Relaxed point defects in BaCN2 (R-3m)

Each is one defect in a periodic cell, named by the atoms that it adds and removes. Nearby atoms may have rearranged, and its site needn't be the most stable one. Unless it was free, the lattice is the bulk crystal's, which may come from another functional.

One N vacancy (Ba12C12N23, charge +1), relaxed in r2SCAN:
47
Lattice="8.6073 -2.4847 5.1043 8.6073 2.4847 -5.1043 2.1518 11.1812 0" pbc="T T T"
Ba 8.619 2.488 -5.057
N 8.606 5.021 -3.761
N 10.712 8.664 -3.809
N 8.593 12.418 -3.725
N 12.915 12.427 -3.716
C 6.484 8.674 -2.577
C 10.74 8.676 -2.575
C 6.473 1.256 -2.49
C 10.729 1.266 -2.482
C 8.606 4.966 -2.527
C 12.902 4.965 -2.537
N 6.504 1.275 -1.255
N 15.072 1.251 -1.299
N 8.605 4.911 -1.292
N 12.905 4.947 -1.303
N 4.308 4.959 -1.3
N 6.454 8.692 -1.344
N 10.77 8.689 -1.339
N 15.066 8.695 -1.302
N 10.698 1.283 -1.245
Ba 12.91 0.007 0.009
Ba 2.192 3.698 0.014
Ba 15.031 3.695 0.016
Ba 6.404 3.763 0.003
Ba 10.805 3.76 0.008
Ba 12.922 7.449 0.038
Ba 4.302 7.468 0.026
Ba 8.601 7.451 -0.002
Ba 17.213 7.524 0.032
Ba 10.767 11.087 -0.016
Ba 6.447 11.17 0.011
N 4.297 2.498 1.333
N 12.919 2.511 1.335
N 6.452 6.19 1.332
N 10.749 6.194 1.34
N 15.119 6.174 1.29
N 8.618 9.925 1.335
N 12.899 9.942 1.34
C 8.601 2.496 2.158
C 6.466 -1.247 2.57
C 10.754 -1.236 2.575
C 12.92 2.492 2.569
C 6.455 6.201 2.567
C 10.751 6.213 2.575
N 8.609 2.48 3.334
N 10.76 -1.233 3.81
N 10.753 6.228 3.81

One N vacancy (Ba12C12N23, charge -1, atomic moments summing to 0.8 μB), relaxed in r2SCAN:
47
Lattice="8.6073 -2.4847 5.1043 8.6073 2.4847 -5.1043 2.1518 11.1812 0" pbc="T T T"
Ba 8.596 2.456 -4.793
N 10.684 8.76 -3.849
N 8.531 5.108 -3.746
N 8.562 12.194 -3.712
N 12.976 12.355 -3.556
C 6.466 8.709 -2.761
C 10.735 8.837 -2.615
C 8.594 4.947 -2.52
C 12.698 4.908 -2.477
C 8.616 12.278 -2.478
C 10.759 1.235 -2.322
N 6.389 8.759 -1.527
N 10.789 8.899 -1.38
N 15.005 8.874 -1.388
N 8.658 4.789 -1.295
N 4.425 4.957 -1.303
N 6.517 1.197 -1.245
N 12.648 4.909 -1.241
N 10.694 1.297 -1.089
Ba 15.152 3.772 -0.395
Ba 17.215 7.36 -0.42
Ba 8.601 7.438 -0.281
Ba 2.139 3.749 -0.072
Ba 12.907 7.493 -0.092
Ba 4.3 7.489 -0.034
Ba 12.957 0.001 0.133
Ba 6.458 11.138 0.052
Ba 6.515 3.668 0.295
Ba 8.578 0.049 0.351
Ba 10.689 3.717 0.411
N 15.147 6.174 1.111
N 6.491 6.377 1.248
N 13.137 2.574 1.331
N 10.712 6.41 1.304
N 8.541 9.726 1.341
N 4.147 2.425 1.393
N 12.959 9.863 1.434
C 8.276 2.657 2.267
C 6.449 6.386 2.482
C 10.77 6.41 2.537
C 13.093 2.523 2.568
C 8.614 9.739 2.574
C 12.898 9.83 2.668
N 9.035 2.272 3.198
N 6.539 -1.405 3.807
N 10.826 6.379 3.771
N 10.69 -1.374 3.901

One Ba vacancy (Ba11C12N24, charge -2), loosely relaxed in r2SCAN:
47
Lattice="8.6073 -2.4847 5.1043 8.6073 2.4847 -5.1043 2.1518 11.1812 0" pbc="T T T"
N 10.822 8.754 -3.82
N 8.119 12.097 -3.586
N 8.644 5.593 -3.539
C 6.417 8.701 -2.628
C 10.781 8.732 -2.589
C 12.899 4.965 -2.503
C 8.626 5.212 -2.375
C 8.398 12.282 -2.408
C 13.115 12.313 -2.411
N 14.625 1.505 -1.509
N 6.465 8.728 -1.395
N 10.741 8.713 -1.356
N 15.091 8.699 -1.374
N 4.387 4.989 -1.257
N 12.913 4.978 -1.271
N 6.504 1.271 -1.21
N 10.719 1.284 -1.207
N 8.607 4.867 -1.186
Ba 4.299 7.519 -0.053
Ba 8.592 7.461 -0.058
Ba 12.908 7.49 -0.059
Ba 4.25 0.018 -0.005
Ba 15.078 3.658 0.044
Ba 2.145 3.754 -0.016
Ba 17.224 7.434 0.02
Ba 10.761 11.166 0.003
Ba 15.114 11.174 -0.01
Ba 6.459 3.689 0.051
Ba 10.781 3.709 0.056
N 14.973 6.186 1.246
N 10.759 6.309 1.181
N 8.65 9.896 1.199
N 12.863 9.908 1.202
N 6.452 6.198 1.264
N 12.905 2.445 1.384
N 4.278 2.475 1.367
N 8.624 2.47 1.352
N 4.768 9.664 1.508
C 6.264 -1.138 2.406
C 10.958 -1.106 2.403
C 10.738 5.979 2.374
C 6.468 6.21 2.496
C 8.587 2.452 2.585
C 12.948 2.473 2.617
N 10.717 5.615 3.542
N 11.221 -0.926 3.585
N 8.549 2.431 3.816

One Ba vacancy (Ba11C12N24, charge -1, atomic moments summing to 0.7 μB), loosely relaxed in r2SCAN:
47
Lattice="8.6073 -2.4847 5.1043 8.6073 2.4847 -5.1043 2.1518 11.1812 0" pbc="T T T"
N 10.818 8.744 -3.828
N 8.152 12.098 -3.564
N 8.635 5.598 -3.512
C 6.395 8.722 -2.638
C 10.778 8.738 -2.596
C 12.878 4.942 -2.5
C 8.632 5.189 -2.359
C 8.411 12.29 -2.384
C 13.126 12.328 -2.391
N 14.625 1.493 -1.53
N 10.741 8.733 -1.364
N 15.107 8.719 -1.377
N 6.43 8.754 -1.404
N 12.891 4.948 -1.267
N 6.497 1.287 -1.182
N 10.757 1.297 -1.182
N 8.627 4.826 -1.176
N 4.397 4.975 -1.244
Ba 4.302 7.516 -0.055
Ba 8.578 7.466 -0.143
Ba 12.91 7.476 -0.113
Ba 4.226 0.023 -0.036
Ba 15.067 3.675 0.048
Ba 2.157 3.753 -0.001
Ba 17.214 7.422 0.003
Ba 10.753 11.18 0
Ba 15.145 11.154 0.031
Ba 6.456 3.693 0.109
Ba 10.795 3.715 0.137
N 14.967 6.202 1.236
N 10.739 6.353 1.17
N 8.61 9.88 1.174
N 12.873 9.893 1.177
N 6.475 6.231 1.26
N 8.624 2.447 1.358
N 12.938 2.423 1.396
N 4.26 2.459 1.37
N 4.753 9.679 1.525
C 6.246 -1.154 2.384
C 10.953 -1.112 2.379
C 10.733 5.997 2.356
C 6.489 6.236 2.493
C 8.588 2.442 2.591
C 12.971 2.455 2.63
N 10.73 5.595 3.511
N 11.205 -0.922 3.561
N 8.551 2.436 3.822

One interstitial N atom (Ba12C12N25, charge +1, atomic moments summing to 1.4 μB), loosely relaxed in r2SCAN:
49
Lattice="8.6073 -2.4847 5.1043 8.6073 2.4847 -5.1043 2.1518 11.1812 0" pbc="T T T"
N 8.7 4.804 -3.758
N 8.681 12.725 -3.839
N 10.79 8.773 -3.695
C 12.838 12.417 -2.756
C 6.488 1.377 -2.617
C 8.598 4.963 -2.538
C 13.196 4.978 -2.519
C 10.733 8.562 -2.479
C 6.538 8.702 -2.365
N 10.757 1.145 -1.525
N 6.442 1.197 -1.395
N 4.109 5.023 -1.399
N 14.939 1.528 -1.28
N 13.328 4.987 -1.294
N 8.499 5.121 -1.317
N 10.679 8.366 -1.261
N 15.152 8.669 -1.298
N 6.6 8.62 -1.136
Ba 10.901 3.8 -0.558
Ba 6.29 3.789 -0.277
Ba 10.754 10.986 -0.313
Ba 12.847 0.033 -0.062
Ba 4.251 7.49 -0.054
Ba 4.354 -0.001 0.024
Ba 12.995 7.408 0.053
Ba 2.232 3.697 0.229
Ba 8.596 7.359 0.343
Ba 17.215 7.654 0.292
Ba 14.948 3.665 0.512
N 8.794 2.45 0.802
N 4.168 10.029 1.12
N 12.529 2.481 1.245
N 10.896 5.908 1.256
N 12.83 9.959 1.277
N 4.413 2.474 1.362
N 6.263 6.058 1.353
N 8.738 10.02 1.373
N 15.075 6.296 1.506
N 8.082 2.737 1.829
C 10.801 -1.134 2.505
C 12.603 2.506 2.474
C 10.762 6.014 2.48
C 6.455 -1.046 2.598
C 6.398 6.113 2.58
C 8.351 2.585 3.067
N 10.914 -1.061 3.733
N 10.619 6.147 3.702
N 8.514 2.493 4.239
Ba 10.763 8.788 4.773

One interstitial N atom (Ba12C12N25, charge +3), loosely relaxed in r2SCAN:
49
Lattice="8.6073 -2.4847 5.1043 8.6073 2.4847 -5.1043 2.1518 11.1812 0" pbc="T T T"
Ba 10.814 13.532 -4.921
N 9.066 5.011 -3.893
N 8.429 12.422 -3.751
N 12.432 5.988 -3.294
N 11.243 7.803 -3.289
C 8.969 5.112 -2.667
C 6.275 1.314 -2.519
C 12.926 5.025 -2.535
N 11.858 6.904 -2.548
C 6.493 8.555 -2.507
C 10.559 8.641 -2.527
C 12.904 12.399 -2.538
N 13.326 4.101 -1.934
N 9.892 9.408 -1.941
N 4.304 5.015 -1.404
N 8.857 5.207 -1.439
N 10.608 1.336 -1.318
N 6.285 1.392 -1.282
N 6.506 8.493 -1.276
N 14.816 8.59 -1.304
Ba 2.089 3.544 -0.749
Ba 6.63 3.934 -0.371
Ba 15.052 11.256 -0.227
Ba 17.04 7.54 -0.069
Ba 6.515 10.963 -0.063
Ba 10.775 3.739 0.024
Ba 4.331 7.42 -0.034
Ba 8.497 0.245 0.09
Ba 15.304 3.577 0.186
Ba 8.578 7.404 0.281
Ba 12.982 7.564 0.454
N 12.949 2.486 1.23
N 8.538 2.739 1.281
N 6.405 6.101 1.34
N 4.442 9.794 1.345
N 12.848 10.152 1.287
N 15.081 6.135 1.364
N 10.827 6.185 1.383
N 8.672 9.932 1.371
C 12.933 2.513 2.462
C 8.514 2.665 2.513
C 12.898 9.851 2.486
C 6.611 -1.261 2.606
C 6.307 6.097 2.568
C 10.773 6.14 2.621
N 10.798 -1.616 3.685
N 8.51 2.574 3.746
N 6.692 -1.282 3.836
N 10.716 6.1 3.852

One interstitial N atom (Ba12C12N25, charge -1), loosely relaxed in r2SCAN:
49
Lattice="8.6073 -2.4847 5.1043 8.6073 2.4847 -5.1043 2.1518 11.1812 0" pbc="T T T"
N 10.663 8.888 -3.866
N 8.624 12.429 -3.784
N 8.574 4.899 -3.749
C 6.417 8.766 -2.671
C 10.694 8.871 -2.635
C 12.902 12.401 -2.568
C 6.486 1.271 -2.547
C 8.571 4.922 -2.514
C 12.916 5.169 -2.464
N 6.422 8.746 -1.434
N 10.724 8.849 -1.4
N 15.094 8.832 -1.403
N 10.733 1.211 -1.334
N 15.06 1.209 -1.331
N 6.494 1.293 -1.313
N 12.923 4.709 -1.274
N 4.315 4.934 -1.27
N 8.572 4.955 -1.28
Ba 12.894 7.397 -0.366
Ba 8.642 7.516 -0.146
Ba 17.202 7.501 -0.123
Ba 4.289 0.031 -0.038
Ba 12.895 0.013 0.04
Ba 10.78 3.73 -0.018
Ba 15.029 3.716 0.015
Ba 4.299 7.45 -0.045
Ba 8.609 0.008 0.063
Ba 2.193 3.74 0.185
Ba 6.411 3.74 0.2
N 10.779 6.297 1.199
N 15.026 6.291 1.2
N 6.548 6.416 1.238
N 4.305 2.337 1.312
N 12.909 9.814 1.272
N 4.31 9.924 1.301
N 8.569 9.924 1.304
N 8.66 2.472 1.391
N 12.882 2.457 1.366
N 4.299 3.879 1.948
C 10.784 6.278 2.432
C 6.517 6.385 2.468
C 8.584 9.914 2.539
C 12.905 9.902 2.504
C 12.902 2.449 2.601
C 8.642 2.465 2.626
N 10.75 -1.185 3.738
N 10.785 6.251 3.669
N 8.62 2.465 3.86
Ba 10.781 8.691 5.069

One interstitial N atom (Ba12C12N25, charge -2, atomic moments summing to 0.7 μB), relaxed in r2SCAN:
49
Lattice="8.6073 -2.4847 5.1043 8.6073 2.4847 -5.1043 2.1518 11.1812 0" pbc="T T T"
N 8.501 4.887 -3.768
N 10.588 8.903 -3.824
N 8.625 12.41 -3.787
N 12.904 6.621 -2.983
C 6.418 8.684 -2.682
C 12.914 5.307 -2.608
C 10.643 8.907 -2.594
C 12.899 12.349 -2.581
C 6.493 1.259 -2.549
C 8.497 4.898 -2.533
N 6.371 8.587 -1.45
N 10.689 8.908 -1.361
N 15.126 8.905 -1.367
N 10.744 1.17 -1.346
N 6.505 1.288 -1.317
N 12.917 4.842 -1.343
N 4.286 4.889 -1.302
N 8.506 4.919 -1.298
Ba 12.908 7.448 -0.35
Ba 10.841 3.768 -0.161
Ba 14.984 3.762 -0.154
Ba 8.625 7.474 -0.195
Ba 17.203 7.513 -0.173
Ba 6.445 11.141 -0.105
Ba 4.292 7.343 0.029
Ba 8.601 0.055 0.095
Ba 12.909 0.064 0.083
Ba 2.255 3.696 0.328
Ba 6.329 3.706 0.312
N 10.751 6.278 1.219
N 15.078 6.295 1.194
N 12.91 2.543 1.338
N 6.609 6.425 1.274
N 4.287 9.859 1.289
N 8.587 9.861 1.27
N 12.916 9.93 1.307
N 4.31 2.064 1.363
N 8.702 2.51 1.38
C 10.739 -1.221 2.541
C 10.797 6.256 2.451
C 6.56 6.424 2.504
C 8.594 9.861 2.504
C 8.717 2.485 2.615
C 12.901 2.473 2.571
N 6.462 -1.317 3.739
N 10.839 6.229 3.688
N 10.716 -1.191 3.776
N 8.721 2.467 3.849
Ba 10.77 8.687 5.08

One interstitial Ba atom (Ba13C12N24, charge +2), loosely relaxed in r2SCAN:
49
Lattice="8.6073 -2.4847 5.1043 8.6073 2.4847 -5.1043 2.1518 11.1812 0" pbc="T T T"
Ba 8.564 2.455 -4.905
N 8.693 5.089 -3.888
N 10.582 8.751 -3.843
N 12.902 12.25 -3.746
Ba 12.882 7.427 -3.127
C 8.786 5.038 -2.66
C 6.552 8.719 -2.596
C 10.65 8.792 -2.61
C 8.515 12.28 -2.599
C 12.884 4.816 -2.491
C 12.92 12.386 -2.519
N 6.426 1.073 -1.364
N 8.853 4.969 -1.429
N 6.56 8.732 -1.363
N 10.927 8.705 -1.405
N 14.872 8.757 -1.382
N 10.785 1.347 -1.293
N 15.121 1.287 -1.266
N 12.899 5.071 -1.28
N 4.275 4.964 -0.938
Ba 1.916 3.535 -0.528
Ba 6.688 3.627 -0.509
Ba 4.278 7.71 -0.34
Ba 17.14 7.456 -0.178
Ba 8.707 7.456 -0.113
Ba 12.921 0.076 -0.035
Ba 15.038 3.731 0.036
Ba 10.782 11.186 -0.032
Ba 10.806 3.732 0.105
Ba 6.537 11.064 0.17
Ba 12.913 7.597 0.527
N 8.494 2.554 1.17
N 10.729 6.205 1.317
N 15.124 6.218 1.276
N 6.604 6.276 1.282
N 17.073 9.848 1.275
N 4.264 2.316 1.375
N 8.78 9.822 1.374
N 12.941 10.192 1.43
N 12.96 2.481 1.692
C 8.442 2.516 2.402
C 6.533 6.339 2.515
C 10.68 6.289 2.547
C 8.727 9.9 2.605
C 12.936 9.873 2.624
C 12.918 2.484 2.92
N 8.414 2.473 3.635
N 10.772 -1.612 3.819
N 10.656 6.365 3.776

One interstitial Ba atom (Ba13C12N24, charge +1, atomic moments summing to 0.3 μB), loosely relaxed in r2SCAN:
49
Lattice="8.6073 -2.4847 5.1043 8.6073 2.4847 -5.1043 2.1518 11.1812 0" pbc="T T T"
Ba 8.586 2.481 -4.739
N 8.716 5.147 -3.974
N 10.827 8.551 -3.966
N 8.477 12.351 -3.72
C 12.86 4.823 -2.872
C 10.535 8.773 -2.782
C 8.735 5.096 -2.743
C 6.672 8.637 -2.505
C 8.483 12.275 -2.486
C 12.892 12.277 -2.499
Ba 12.911 7.469 -2.094
N 12.847 4.525 -1.678
N 10.413 8.914 -1.566
N 15.394 8.902 -1.577
N 8.742 5.014 -1.51
N 4.27 5.106 -1.519
N 6.348 1.051 -1.255
N 10.681 1.151 -1.27
N 6.414 8.848 -1.312
N 2.186 0.915 -1.185
Ba 6.473 3.717 -0.494
Ba 2.087 3.765 -0.458
Ba 15.11 3.751 -0.209
Ba 10.733 3.689 -0.051
Ba 4.312 7.444 -0.108
Ba 8.621 7.423 -0.092
Ba 17.217 7.491 -0.061
Ba 15.097 11.213 -0.075
Ba 10.719 11.142 0.064
Ba 4.381 -0.056 0.328
N 8.397 2.547 1.086
N 13.016 2.577 1.122
N 4.275 2.77 1.072
N 6.383 6.043 1.127
N 10.454 6.024 1.408
N 15.37 6.022 1.379
N 4.343 9.745 1.372
N 8.703 9.743 1.424
N 10.822 -0.698 1.614
Ba 12.924 7.488 1.942
C 8.469 2.612 2.314
C 6.669 6.27 2.312
C 12.946 2.601 2.351
C 10.552 6.171 2.626
C 8.768 9.791 2.658
C 10.814 -1.074 2.784
N 8.549 2.662 3.546
N 10.818 6.397 3.814
N 6.673 -1.325 3.887

One interstitial C atom (Ba12C13N24, charge +4), loosely relaxed in r2SCAN:
49
Lattice="8.6073 -2.4847 5.1043 8.6073 2.4847 -5.1043 2.1518 11.1812 0" pbc="T T T"
N 8.505 5.073 -3.892
N 8.529 12.278 -3.798
N 12.847 12.602 -3.66
C 12.961 5.651 -2.824
C 11.393 8.322 -2.761
C 8.756 5.078 -2.681
C 8.553 12.243 -2.565
C 6.537 8.795 -2.492
C 10.759 1.355 -2.429
C 4.157 4.895 -1.76
N 12.931 5.176 -1.727
N 10.985 8.557 -1.661
N 8.974 5.064 -1.466
N 14.844 8.575 -1.421
N 2.217 0.923 -1.26
N 6.441 1.053 -1.329
N 14.888 1.301 -1.264
N 6.629 8.964 -1.272
N 10.823 1.297 -1.196
Ba 6.871 3.564 -0.551
N 4.659 5.243 -0.648
Ba 1.826 3.486 -0.456
Ba 8.714 7.527 -0.154
Ba 4.342 8.021 -0.187
Ba 15.006 3.774 -0.093
Ba 17.102 7.423 -0.058
Ba 10.8 11.127 -0.041
Ba 19.214 11.166 0.024
Ba 12.853 -0.054 0.113
Ba 10.814 3.712 0.081
Ba 4.414 0.106 0.296
Ba 12.882 7.416 0.324
C 4.416 5.023 0.775
N 4.386 3.558 1.056
N 3.117 5.661 1.12
N 8.591 2.49 1.203
N 5.589 5.702 1.339
N 10.658 6.19 1.327
N 15.042 6.124 1.394
N 8.732 9.817 1.39
N 12.858 9.9 1.392
N 12.452 2.171 2.21
C 8.483 2.502 2.43
C 5.85 5.853 2.573
C 10.624 6.197 2.561
C 12.923 9.751 2.617
C 8.585 9.902 2.614
N 8.396 2.5 3.665
N 10.6 6.202 3.795

N in place of one Ba atom (Ba11C12N25, charge -3), loosely relaxed in r2SCAN:
48
Lattice="8.6073 -2.4847 5.1043 8.6073 2.4847 -5.1043 2.1518 11.1812 0" pbc="T T T"
N 10.927 8.677 -3.773
N 13.097 12.05 -3.614
N 8.66 5.808 -3.505
N 8.15 12.162 -3.522
C 12.941 5.139 -2.462
C 6.486 8.708 -2.525
C 10.917 8.7 -2.54
C 8.666 5.256 -2.412
C 12.915 12.184 -2.408
C 8.396 12.201 -2.322
N 13.929 1.995 -1.918
N 15.145 8.57 -1.381
N 2.789 1.351 -1.316
N 8.673 4.752 -1.279
N 4.411 4.904 -1.318
N 10.896 8.723 -1.307
N 6.523 8.766 -1.293
N 10.603 1.135 -1.189
N 12.933 5.199 -1.233
N 6.494 1.058 -1.106
Ba 15.207 11.181 -0.202
Ba 6.501 3.603 -0.06
Ba 10.88 3.639 -0.095
Ba 15.086 3.682 -0.119
Ba 4.359 7.423 -0.096
Ba 8.7 7.418 -0.092
Ba 2.21 3.67 -0.047
Ba 17.292 7.434 0.132
Ba 8.626 -0.106 0.249
Ba 12.974 7.554 0.174
Ba 4.394 -0.099 0.439
N 10.807 6.166 1.184
N 12.978 2.419 1.32
N 8.692 2.531 1.336
N 6.53 6.11 1.254
N 15.05 6.158 1.348
N 4.334 2.587 1.409
N 8.808 9.603 1.36
N 13.081 10.035 1.365
C 10.765 5.836 2.377
C 6.326 -1.213 2.547
C 6.534 6.096 2.488
C 11.166 -1.146 2.585
C 12.997 2.417 2.552
C 8.67 2.521 2.57
N 10.732 5.479 3.549
N 8.647 2.494 3.801
N 6.684 -1.266 3.851

N in place of one Ba atom (Ba11C12N25, charge +2, atomic moments summing to 0.7 μB), loosely relaxed in r2SCAN:
48
Lattice="8.6073 -2.4847 5.1043 8.6073 2.4847 -5.1043 2.1518 11.1812 0" pbc="T T T"
N 9.13 3.688 -4.916
N 9.294 4.636 -4.017
N 10.868 8.767 -3.803
N 7.794 12.183 -3.402
C 8.847 4.455 -2.798
C 12.826 5.008 -2.633
C 10.843 8.733 -2.568
C 6.455 8.752 -2.618
C 10.987 1.192 -2.427
C 6.112 1.267 -2.3
N 8.557 4.544 -1.66
N 12.979 4.916 -1.408
N 4.817 5.138 -1.35
N 6.492 8.847 -1.389
N 10.81 8.71 -1.335
N 15.052 8.707 -1.299
N 10.863 1.107 -1.192
N 6.526 1.486 -1.151
Ba 2.416 4.209 -0.358
Ba 15.45 11.262 -0.26
Ba 8.545 0.043 -0.076
Ba 4.273 0.122 -0.146
Ba 15.127 3.764 -0.065
Ba 12.91 7.388 -0.098
Ba 8.599 7.595 -0.068
Ba 10.913 3.536 -0.012
Ba 4.389 7.633 0.015
Ba 17.231 7.548 0.136
Ba 6.53 3.742 0.374
N 10.643 6.071 1.101
N 8.472 10.036 1.075
N 4.085 2.625 1.248
N 13.044 2.4 1.326
N 15.029 6.174 1.257
N 6.545 6.37 1.341
N 8.818 2.412 1.393
N 4.668 9.96 1.463
N 11.882 9.18 1.996
C 6.415 -1.054 2.309
C 10.703 5.749 2.299
C 13.245 2.529 2.54
C 8.701 2.503 2.619
C 6.495 6.3 2.573
C 11.794 9.571 3.101
N 6.519 -0.963 3.526
N 10.772 5.379 3.463
N 8.588 2.592 3.846
N 9.776 -0.917 4.212

N in place of one Ba atom (Ba11C12N25, charge -2, atomic moments summing to 0.7 μB), loosely relaxed in r2SCAN:
48
Lattice="8.6073 -2.4847 5.1043 8.6073 2.4847 -5.1043 2.1518 11.1812 0" pbc="T T T"
N 10.866 8.726 -3.849
N 8.158 12.103 -3.539
N 8.688 5.736 -3.4
C 6.468 8.738 -2.589
C 10.889 8.712 -2.617
C 12.927 5.013 -2.389
C 13.08 12.24 -2.357
C 8.673 5.155 -2.318
C 8.392 12.241 -2.344
N 14.083 1.943 -1.88
N 2.659 1.41 -1.378
N 10.905 8.697 -1.384
N 15.116 8.688 -1.392
N 6.466 8.791 -1.358
N 8.657 4.653 -1.188
N 4.461 4.895 -1.224
N 12.967 5.055 -1.158
N 6.471 1.19 -1.133
N 10.747 1.238 -1.145
Ba 8.662 7.391 -0.265
Ba 4.371 7.453 -0.06
Ba 2.201 3.681 0.014
Ba 17.267 7.451 0.004
Ba 10.797 11.118 0.021
Ba 15.144 11.131 -0.006
Ba 6.503 3.625 0.149
Ba 10.846 3.65 0.125
Ba 15.109 3.702 0.126
Ba 12.981 7.531 0.092
Ba 4.316 -0.05 0.234
N 6.579 6.205 1.243
N 10.744 6.298 1.15
N 8.787 9.671 1.184
N 15.073 6.189 1.283
N 12.986 10.002 1.3
N 8.691 2.385 1.407
N 13.01 2.37 1.415
N 4.28 2.489 1.481
N 4.674 9.566 1.554
C 10.762 5.916 2.328
C 8.519 9.959 2.371
C 11.048 -1.132 2.523
C 6.544 6.209 2.476
C 8.636 2.398 2.639
C 13.039 2.386 2.65
N 10.788 5.483 3.476
N 6.672 -1.266 3.714
N 8.579 2.408 3.871

N in place of one C atom (Ba12C11N25, charge +1), loosely relaxed in r2SCAN:
48
Lattice="8.6073 -2.4847 5.1043 8.6073 2.4847 -5.1043 2.1518 11.1812 0" pbc="T T T"
N 8.618 4.951 -3.787
N 10.73 8.686 -3.782
N 8.613 12.515 -3.792
C 6.472 1.294 -2.558
C 10.726 1.262 -2.582
C 8.607 4.969 -2.553
C 13.021 4.97 -2.548
C 10.741 8.644 -2.549
C 6.491 8.675 -2.523
N 6.483 1.25 -1.324
N 10.72 1.251 -1.346
N 15.042 1.338 -1.318
N 4.206 4.981 -1.324
N 8.596 4.987 -1.318
N 13.025 4.979 -1.314
N 10.753 8.603 -1.315
N 6.482 8.665 -1.289
N 15.09 8.665 -1.309
Ba 6.372 3.769 -0.152
Ba 10.821 3.775 -0.171
Ba 10.76 11.076 -0.119
Ba 15.037 11.197 -0.057
Ba 4.278 7.469 0.011
Ba 6.466 11.169 -0.012
Ba 8.609 7.422 0.113
Ba 12.938 7.439 0.061
Ba 17.221 7.559 0.123
Ba 2.24 3.685 0.152
Ba 14.994 3.676 0.178
N 4.403 2.474 1.322
N 12.798 2.477 1.312
N 6.414 6.13 1.326
N 10.781 6.114 1.317
N 15.104 6.202 1.345
N 4.279 9.968 1.289
N 8.649 9.966 1.317
N 12.882 9.967 1.31
N 8.604 2.489 1.369
C 10.766 -1.187 2.544
C 12.802 2.486 2.546
C 6.465 -1.178 2.552
N 8.607 2.486 2.551
C 10.751 6.146 2.552
C 6.447 6.153 2.561
N 8.61 2.482 3.733
N 10.8 -1.164 3.779
N 10.719 6.183 3.786
Ba 10.772 8.722 4.99

Ba in place of one N atom (Ba13C12N23, charge +1), loosely relaxed in r2SCAN:
48
Lattice="8.6073 -2.4847 5.1043 8.6073 2.4847 -5.1043 2.1518 11.1812 0" pbc="T T T"
N 10.834 8.634 -3.683
N 12.832 12.37 -3.734
N 8.615 4.846 -3.551
N 8.599 12.598 -3.622
C 13.14 5.111 -2.834
C 6.354 8.691 -2.541
C 10.826 8.776 -2.452
C 12.814 12.296 -2.5
C 8.666 12.351 -2.41
C 8.618 4.914 -2.323
N 13.239 5.045 -1.603
N 3.93 5.105 -1.585
N 15.211 8.636 -1.463
N 10.664 1.08 -1.265
N 6.406 8.743 -1.307
N 6.562 0.979 -1.192
N 2.224 1.152 -1.227
N 15.006 1.174 -1.223
N 10.798 8.904 -1.226
N 8.615 4.951 -1.08
Ba 6.129 3.701 -0.769
Ba 11.094 3.716 -0.655
Ba 8.643 7.646 -0.171
Ba 2.019 3.723 -0.057
Ba 15.189 3.707 -0.068
Ba 4.21 7.449 -0.059
Ba 12.962 7.479 -0.142
Ba 15.044 11.118 -0.023
Ba 4.311 -0.028 0.13
Ba 8.648 0.13 0.538
Ba 17.213 7.468 0.485
N 4.397 2.663 1.046
N 12.842 2.567 1.07
N 6.309 6.092 1.19
N 10.913 6.117 1.225
N 14.932 6.152 1.332
N 8.55 9.823 1.415
N 13.07 9.783 1.41
Ba 8.616 4.63 1.883
C 12.668 2.608 2.291
C 6.382 6.171 2.425
C 10.834 6.182 2.461
C 8.552 9.844 2.649
C 13.029 9.812 2.644
C 8.613 1.946 2.899
N 10.613 6.154 3.677
N 8.602 2.827 3.779
Ba 10.738 8.677 5.059

Ba in place of one N atom (Ba13C12N23, charge -1, atomic moments summing to 0.7 μB), loosely relaxed in r2SCAN:
48
Lattice="8.6073 -2.4847 5.1043 8.6073 2.4847 -5.1043 2.1518 11.1812 0" pbc="T T T"
N 8.648 4.821 -3.86
N 12.794 12.428 -3.731
N 10.958 8.648 -3.634
N 8.663 12.606 -3.638
C 8.625 5.054 -2.652
C 12.796 12.273 -2.502
C 6.34 8.73 -2.433
C 10.847 8.756 -2.404
C 8.682 12.343 -2.427
N 13.163 5.142 -1.642
N 4.076 5.216 -1.635
N 15.113 8.719 -1.454
N 8.604 5.252 -1.431
N 10.659 0.99 -1.273
N 6.536 0.961 -1.211
N 2.36 1.075 -1.207
N 14.862 1.117 -1.164
N 6.48 8.788 -1.205
N 10.727 8.85 -1.182
Ba 6.289 3.746 -0.818
Ba 10.924 3.722 -0.81
Ba 2.083 3.741 -0.18
Ba 15.123 3.742 -0.116
Ba 12.927 7.465 -0.142
Ba 4.275 7.467 -0.028
Ba 8.645 7.568 0
Ba 14.971 11.111 0.128
Ba 4.354 -0.002 0.249
Ba 17.21 7.318 0.56
Ba 8.632 0.274 0.691
N 12.693 2.612 1.003
N 4.491 2.718 0.996
N 10.868 5.979 1.136
N 6.388 6.028 1.188
N 14.824 6.185 1.447
N 12.95 9.735 1.436
N 8.609 9.831 1.485
Ba 8.607 4.368 2.095
C 4.54 2.706 2.226
C 12.671 2.688 2.232
C 10.862 6.095 2.371
C 6.399 6.166 2.422
C 8.507 9.827 2.714
C 13.036 9.757 2.667
C 8.574 1.873 3.092
N 10.748 6.142 3.601
N 8.582 2.738 4.068
Ba 10.754 8.663 4.921
